Relaxed structures: Pc Ag2ZnSiS4(010) on P21/c Ba2TiO4(001)

1 cell of Ag2ZnSiS4(010) on 1 of Ba2TiO4(001), with [100] along [100]; the film is strained by −2.5% and −4.9% in the plane and +4.5% along its normal. The learned potential PET-MAD placed the film on the substrate, for up to three pairs of terminations. DFT then relaxed up to 6 Å on each side of the interface, with the rest of the substrate held and the rest of the film rigid, and the same atoms of each slab alone.

The interface (12 Ag, 16 Ba, 32 O, 24 S, 6 Si, 8 Ti and 6 Zn atoms), relaxed in r2SCAN+rVV10:
104
Lattice="6.0955 0 0 0 7.6536 0 0 0 53.76" pbc="T T F"
Ba 0.071 3.525 6.82
O 4.514 1.701 7.227
O 1.508 1.336 7.339
O 2.599 3.996 7.838
O 5.449 5.918 7.904
Ti 2.957 2.198 7.96
Ba 2.853 6.546 8.03
Ba 5.88 1.068 9.496
O 0.004 3.618 9.501
Ti 5.776 5.392 9.587
O 3.131 1.499 9.657
O 1.185 6.275 10.155
O 4.338 5.856 10.618
Ba 2.499 3.822 10.883
Ba 2.732 0.004 11.956
O 0.939 2.032 12.077
O 4.091 2.486 12.582
Ti 5.623 1.687 13.169
Ba 5.456 5.032 13.243
O 2.043 5.209 13.264
O 5.345 7.57 13.325
O 2.628 0.083 14.746
O 5.93 2.444 14.807
Ba 2.517 2.622 14.828
Ti 2.35 5.966 14.902
O 3.882 5.168 15.488
O 0.938 5.622 15.993
Ba 5.24 7.65 16.115
Ba 5.467 3.823 17.195
O 3.674 1.795 17.317
O 0.73 1.341 17.821
Ti 2.262 2.139 18.408
O 4.778 6.271 18.503
Ba 2.096 6.448 18.482
O 1.984 3.91 18.564
O 2.569 1.383 20.046
O 5.362 3.744 19.985
Ba 5.252 1.205 20.067
Ti 5.085 5.514 20.141
O 0.521 6.312 20.728
O 3.673 5.859 21.232
Ba 1.88 3.83 21.354
Ba 2.089 0.011 22.438
O 0.273 2.013 22.468
O 3.444 2.543 23.111
Ti 4.987 1.697 23.61
Ba 4.85 5.024 23.729
O 1.515 5.173 23.847
O 4.618 7.6 23.781
O 1.516 0.14 25.167
O 5.381 2.362 25.241
Ba 1.904 2.699 25.337
Ti 1.821 6.041 25.429
O 3.512 5.67 25.817
Ba 5.122 7.629 26.457
O 0.501 5.408 26.599
S 2.686 0.834 28.196
Zn 0.401 4.554 28.294
S 2.687 4.175 28.407
S 5.511 2.582 29.112
Si 3.393 2.458 29.355
Ag 0.644 0.456 29.542
Ag 3.133 6.391 29.495
S 5.638 5.997 30.01
S 2.786 2.266 31.408
Ag 0.242 2.474 31.575
Si 0.32 6.169 31.991
S 2.438 6.256 31.956
Zn 3.4 0.508 32.802
S 5.703 0.321 32.862
Ag 3.387 4.149 32.895
S 5.853 4.447 33.101
S 2.807 0.627 35.075
Ag 0.368 0.256 35.282
S 2.639 4.08 35.289
Zn 0.353 4.304 35.352
Si 3.392 2.33 36.207
S 5.5 2.398 36.169
Ag 3.292 6.221 36.439
S 5.772 6.027 36.756
S 2.728 2.202 38.226
Ag 0.245 2.398 38.541
Si 0.344 6.158 38.774
S 2.452 6.231 38.808
Zn 3.405 0.48 39.629
S 5.689 0.256 39.69
Ag 3.413 4.092 39.697
S 5.854 4.456 39.907
S 2.795 0.609 41.87
Ag 0.34 0.224 42.118
S 2.604 4.165 42.085
Zn 0.298 4.355 42.204
Si 3.356 2.374 42.915
S 5.468 2.403 42.971
Ag 3.238 6.256 43.455
S 5.765 6.061 43.658
S 2.549 2.192 44.885
Ag 0.063 2.547 45.449
Zn 3.618 0.396 45.718
Si 0.281 6.151 45.749
S 2.411 6.175 45.884
Ag 3.732 4.029 45.961
S 5.652 0.303 46.606
S 5.89 4.524 46.964

The slab of P21/c Ba2TiO4(001) alone (16 Ba, 32 O and 8 Ti atoms), relaxed in r2SCAN+rVV10:
56
Lattice="6.0955 0 0 0 7.6536 0 0 0 33.6" pbc="T T F"
Ba 0.071 3.525 6.966
O 4.514 1.701 7.374
O 1.508 1.336 7.486
O 2.599 3.996 7.985
Ti 2.957 2.198 8.107
O 5.449 5.918 8.051
Ba 2.853 6.546 8.177
Ba 5.88 1.068 9.643
O 0.004 3.618 9.648
Ti 5.776 5.392 9.734
O 3.131 1.499 9.804
O 1.185 6.275 10.302
O 4.338 5.856 10.765
Ba 2.499 3.822 11.03
Ba 2.732 0.004 12.102
O 0.939 2.032 12.224
O 4.091 2.486 12.729
Ti 5.623 1.687 13.316
Ba 5.456 5.032 13.389
O 2.043 5.209 13.411
O 5.345 7.57 13.472
O 2.628 0.083 14.892
O 5.93 2.444 14.954
Ba 2.517 2.622 14.975
Ti 2.35 5.966 15.048
O 3.882 5.168 15.635
O 0.938 5.622 16.14
Ba 5.24 7.65 16.262
Ba 5.467 3.823 17.341
O 3.674 1.795 17.463
O 0.73 1.341 17.968
Ti 2.262 2.139 18.555
O 4.778 6.271 18.65
Ba 2.096 6.448 18.629
O 1.984 3.91 18.711
O 5.362 3.744 20.132
Ba 5.252 1.205 20.214
O 2.569 1.383 20.193
Ti 5.085 5.514 20.288
O 0.521 6.312 20.874
O 3.673 5.859 21.379
Ba 1.88 3.83 21.501
Ba 2.109 7.647 22.573
O 0.297 2.047 22.866
O 3.436 2.45 23.291
O 1.479 5.314 23.789
Ti 4.938 1.57 23.868
Ba 4.819 4.9 23.935
O 4.62 7.45 23.946
Ba 1.754 2.72 25.38
Ti 1.651 6.006 25.488
O 2.014 0.145 25.604
O 5.242 2.076 25.559
O 3.108 5.146 26.098
O 0.097 5.506 26.232
Ba 4.547 7.346 26.618

The strained slab of Pc Ag2ZnSiS4(010) alone (12 Ag, 24 S, 6 Si and 6 Zn atoms), relaxed in r2SCAN+rVV10:
48
Lattice="6.0955 0 0 0 7.6536 0 0 0 32" pbc="T T F"
S 2.843 0.673 6.543
S 2.6 4.116 6.878
Ag 0.678 0.205 7.538
S 5.455 2.328 7.607
Si 3.325 2.308 7.752
Zn 0.572 4.193 7.792
Ag 3.108 6.337 8.02
S 5.599 6.005 8.593
S 2.712 2.237 9.838
Ag 0.187 2.401 10.042
S 2.417 6.235 10.505
Si 0.304 6.188 10.565
Zn 3.346 0.528 11.285
S 5.657 0.331 11.401
Ag 3.372 4.072 11.372
S 5.838 4.425 11.615
S 2.807 0.618 13.583
Ag 0.368 0.247 13.79
S 2.639 4.072 13.798
Zn 0.353 4.295 13.86
Si 3.392 2.321 14.716
S 5.5 2.39 14.678
Ag 3.292 6.212 14.947
S 5.772 6.019 15.264
S 2.728 2.194 16.735
Ag 0.245 2.39 17.05
Si 0.345 6.149 17.282
S 2.452 6.223 17.317
Zn 3.405 0.471 18.138
S 5.689 0.247 18.198
Ag 3.413 4.084 18.205
S 5.854 4.447 18.415
S 2.795 0.601 20.378
Ag 0.34 0.215 20.626
S 2.604 4.156 20.594
Zn 0.298 4.346 20.712
Si 3.356 2.365 21.423
S 5.468 2.395 21.479
Ag 3.239 6.248 21.964
S 5.765 6.053 22.166
S 2.549 2.184 23.393
Ag 0.063 2.539 23.957
Zn 3.619 0.387 24.226
Si 0.282 6.142 24.258
S 2.411 6.167 24.392
Ag 3.732 4.021 24.469
S 5.652 0.295 25.114
S 5.89 4.516 25.472
